Relaxed structures: Pnnm CaBr2(110) on Fd-3m Si(110)

3 cells of CaBr2(110) on 6 of Si(110), with [1-1-1] along [001]; the film is strained by +3.7% and −2.7% in the plane and +0.7% along its normal. The learned potential PET-MAD placed the film on the substrate, for up to three pairs of terminations. DFT then relaxed up to 6 Å on each side of the interface, with the rest of the substrate held and the rest of the film rigid, and the same atoms of each slab alone.

The interface (48 Br, 24 Ca, 12 H and 144 Si atoms), relaxed in r2SCAN+rVV10:
228
Lattice="0 10.862 0 -11.5209 -5.431 0 0 0 56" pbc="T T F"
H -11.513 -3.208 7.059
H -7.673 -3.208 7.059
H -9.589 -0.851 7.059
H -5.749 -0.851 7.059
H -1.909 -0.851 7.059
H -11.513 2.223 7.059
H -7.673 2.223 7.059
H -3.832 2.223 7.059
H -9.589 4.58 7.059
H -5.749 4.58 7.059
H -1.909 4.58 7.059
H -3.832 7.654 7.059
Si -11.513 -4.076 8.276
Si -9.593 0.02 8.275
Si -5.753 0.02 8.275
Si -1.913 0.02 8.275
Si -11.513 1.355 8.276
Si -7.672 1.355 8.276
Si -3.832 1.355 8.276
Si -9.593 5.451 8.275
Si -5.753 5.451 8.275
Si -1.913 5.451 8.275
Si -7.672 6.786 8.276
Si -3.832 6.786 8.276
Si -11.515 -2.708 10.175
Si -7.675 -2.708 10.175
Si -9.594 -1.354 10.174
Si -5.754 -1.354 10.174
Si -11.515 2.723 10.175
Si -7.675 2.723 10.175
Si -3.834 2.723 10.175
Si -9.594 4.077 10.174
Si -5.754 4.077 10.174
Si -1.914 4.077 10.174
Si -3.834 8.154 10.175
Si -1.914 9.508 10.174
Si -11.517 -4.072 12.088
Si -9.599 0.004 12.089
Si -5.758 0.004 12.089
Si -1.918 0.004 12.089
Si -11.517 1.359 12.088
Si -7.677 1.359 12.088
Si -3.836 1.359 12.088
Si -9.599 5.435 12.089
Si -5.758 5.435 12.089
Si -1.918 5.435 12.089
Si -7.677 6.79 12.088
Si -3.836 6.79 12.088
Si -7.681 -2.716 14.003
Si -9.601 -1.358 14.003
Si -5.76 -1.358 14.003
Si -7.681 2.715 14.003
Si -3.84 2.715 14.003
Si 0 2.716 14.003
Si -9.601 4.073 14.003
Si -5.76 4.073 14.003
Si -1.92 4.073 14.003
Si -3.84 8.146 14.003
Si 0 8.146 14.003
Si -1.92 9.504 14.003
Si -9.601 0 15.923
Si -5.76 0 15.923
Si -1.92 0 15.923
Si -7.681 1.358 15.923
Si -3.84 1.358 15.923
Si 0 1.358 15.923
Si -9.601 5.431 15.923
Si -5.76 5.431 15.923
Si -1.92 5.431 15.923
Si -7.681 6.789 15.923
Si -3.84 6.789 15.923
Si 0 6.789 15.923
Si -7.681 -2.716 17.843
Si -9.601 -1.358 17.843
Si -5.76 -1.358 17.843
Si -7.681 2.715 17.843
Si -3.84 2.715 17.843
Si 0 2.716 17.843
Si -9.601 4.073 17.843
Si -5.76 4.073 17.843
Si -1.92 4.073 17.843
Si -3.84 8.146 17.843
Si 0 8.146 17.843
Si -1.92 9.504 17.843
Si -9.601 0 19.763
Si -5.76 0 19.763
Si -1.92 0 19.763
Si -7.681 1.358 19.763
Si -3.84 1.358 19.763
Si 0 1.358 19.763
Si -9.601 5.431 19.763
Si -5.76 5.431 19.763
Si -1.92 5.431 19.763
Si -7.681 6.789 19.763
Si -3.84 6.789 19.763
Si 0 6.789 19.763
Si -7.681 -2.716 21.683
Si -9.601 -1.358 21.683
Si -5.76 -1.358 21.683
Si -7.681 2.715 21.683
Si -3.84 2.715 21.683
Si 0 2.715 21.683
Si -9.601 4.073 21.683
Si -5.76 4.073 21.683
Si -1.92 4.073 21.683
Si -3.84 8.146 21.683
Si 0 8.146 21.683
Si -1.92 9.504 21.683
Si -9.601 0 23.603
Si -5.76 0 23.603
Si -1.92 0 23.603
Si -7.681 1.358 23.603
Si -3.84 1.358 23.603
Si 0 1.358 23.603
Si -9.601 5.431 23.603
Si -5.76 5.431 23.603
Si -1.92 5.431 23.603
Si -7.681 6.789 23.603
Si -3.84 6.789 23.603
Si 0 6.789 23.603
Si -11.514 -2.705 25.502
Si -7.69 -2.729 25.545
Si -5.769 -1.369 25.53
Si -9.595 -1.341 25.545
Si -7.675 2.734 25.492
Si -3.831 2.746 25.49
Si -9.592 4.085 25.549
Si -5.75 4.095 25.533
Si -1.935 9.464 25.502
Si -11.507 2.706 25.558
Si -1.911 4.103 25.56
Si -3.855 8.118 25.557
Si -11.491 -4.142 27.357
Si -1.948 0.045 27.387
Si -5.779 0.061 27.436
Si -7.714 1.381 27.399
Si -3.869 1.402 27.406
Si -9.579 -0.052 27.525
Si -11.512 1.301 27.482
Si -9.558 5.395 27.514
Si -5.757 5.392 27.497
Si -1.936 5.407 27.547
Si -7.638 6.794 27.478
Si -3.831 6.787 27.506
Si -5.828 -1.726 28.914
Si -0.038 2.863 29.039
Si -2.059 9.212 28.95
Si -3.876 2.968 29.148
Si -11.431 2.898 29.237
Si -7.653 2.923 29.157
Si -9.589 -1.415 29.436
Si -7.713 -2.869 29.521
Si -1.893 4.195 29.57
Si -9.548 4.261 29.617
Si -5.772 4.299 29.6
Si -3.912 7.982 29.62
Br -7.756 1.057 30.791
Br -0.256 1.465 30.939
Br -4.005 1.277 30.955
Br -0.05 7.295 31.52
Ca -6.284 6.458 31.942
Ca -9.834 -0.809 32.361
Ca -2.267 3.033 32.498
Ca -10.109 4.935 32.65
Ca -2.731 8.219 32.713
Br -3.675 5.545 32.818
Br -5.382 -1.598 32.944
Br -7.372 3.934 32.946
Br -8.809 -3.405 33.131
Ca -6.143 1.283 33.086
Br -1.408 -0.241 33.412
Br -0.363 4.066 34.313
Br -8.434 0.464 34.516
Br -4.082 2.308 34.613
Br -9.916 4.285 35.49
Br -6.107 6.297 35.529
Br -2.124 7.719 35.5
Br -9.172 -2.708 37.172
Br -5.332 -0.898 37.172
Br -1.492 0.913 37.172
Ca -8.057 -0.013 37.393
Ca -4.217 1.797 37.393
Ca -0.377 3.607 37.393
Ca -8.056 5.42 37.393
Ca -4.216 7.23 37.393
Ca -0.376 9.041 37.393
Br -10.782 0.872 37.616
Br -6.942 2.683 37.616
Br -3.102 4.493 37.616
Br -10.044 4.649 39.32
Br -6.204 6.46 39.32
Br -2.364 8.27 39.32
Br -7.902 -0.351 40.266
Br -4.061 1.46 40.266
Br -0.221 3.27 40.266
Br -11.007 1.616 41.972
Br -7.166 3.427 41.972
Br -3.326 5.237 41.972
Ca -9.891 -1.118 42.193
Ca -6.051 0.693 42.193
Ca -2.21 2.503 42.193
Ca -9.892 4.311 42.193
Ca -6.052 6.121 42.193
Ca -2.211 7.932 42.193
Br -8.777 -3.855 42.415
Br -4.936 -2.045 42.415
Br -1.096 -0.234 42.415
Br -8.113 0.101 44.088
Br -4.273 1.911 44.088
Br -0.433 3.721 44.088
Br -9.707 3.922 45.057
Br -5.866 5.733 45.057
Br -2.026 7.543 45.057
Br -9.018 -3.017 46.752
Br -5.178 -1.207 46.752
Br -1.338 0.604 46.752
Ca -7.898 -0.374 46.851
Ca -4.058 1.437 46.851
Ca -0.218 3.247 46.851
Ca -7.882 5.029 47.085
Ca -4.042 6.84 47.085
Ca -0.201 8.65 47.085
Br -10.575 0.376 47.487
Br -6.735 2.186 47.487
Br -2.895 3.997 47.487
Br -9.898 4.33 48.877
Br -6.058 6.14 48.877
Br -2.218 7.951 48.877

The strained slab of Pnnm CaBr2(110) alone (48 Br and 24 Ca atoms), relaxed in r2SCAN+rVV10:
72
Lattice="0 10.862 0 -11.5209 -5.431 0 0 0 32" pbc="T T F"
Br -8.072 -0.045 6.917
Br -4.225 1.752 6.92
Br -0.379 3.554 6.92
Br -11.234 2.117 8.29
Br -7.396 3.922 8.289
Br -3.552 5.734 8.295
Ca -10.091 -0.733 8.708
Ca -6.247 1.07 8.711
Ca -2.408 2.883 8.708
Ca -10.072 4.677 8.938
Ca -6.233 6.475 8.938
Ca -2.391 8.294 8.939
Br -8.947 -3.543 9.064
Br -5.11 -1.734 9.052
Br -1.272 0.077 9.068
Br -8.277 0.407 10.734
Br -4.438 2.221 10.735
Br -0.596 4.029 10.734
Br -9.857 4.229 11.706
Br -6.017 6.042 11.705
Br -2.177 7.85 11.706
Br -9.193 -2.683 13.378
Br -5.353 -0.873 13.378
Br -1.512 0.937 13.378
Ca -8.078 0.011 13.599
Ca -4.238 1.822 13.599
Ca -0.398 3.632 13.599
Ca -8.077 5.445 13.6
Ca -4.237 7.255 13.6
Ca -0.397 9.065 13.6
Br -10.803 0.897 13.822
Br -6.963 2.708 13.822
Br -3.123 4.518 13.822
Br -10.065 4.674 15.526
Br -6.225 6.484 15.526
Br -2.385 8.294 15.526
Br -7.923 -0.326 16.472
Br -4.082 1.484 16.472
Br -0.242 3.295 16.472
Br -11.028 1.641 18.178
Br -7.187 3.451 18.178
Br -3.347 5.262 18.178
Ca -9.912 -1.093 18.399
Ca -6.072 0.717 18.399
Ca -2.231 2.527 18.399
Ca -9.913 4.336 18.399
Ca -6.073 6.146 18.399
Ca -2.232 7.956 18.399
Br -8.797 -3.83 18.622
Br -4.957 -2.02 18.622
Br -1.117 -0.21 18.622
Br -8.134 0.125 20.295
Br -4.294 1.936 20.295
Br -0.454 3.746 20.295
Br -9.728 3.947 21.264
Br -5.887 5.757 21.264
Br -2.047 7.568 21.264
Br -9.039 -2.993 22.958
Br -5.199 -1.182 22.958
Br -1.359 0.628 22.958
Ca -7.919 -0.349 23.058
Ca -4.079 1.462 23.058
Ca -0.239 3.272 23.058
Ca -7.903 5.054 23.291
Ca -4.062 6.864 23.291
Ca -0.222 8.675 23.291
Br -10.596 0.4 23.693
Br -6.756 2.211 23.693
Br -2.916 4.021 23.693
Br -9.919 4.355 25.084
Br -6.079 6.165 25.084
Br -2.239 7.975 25.084
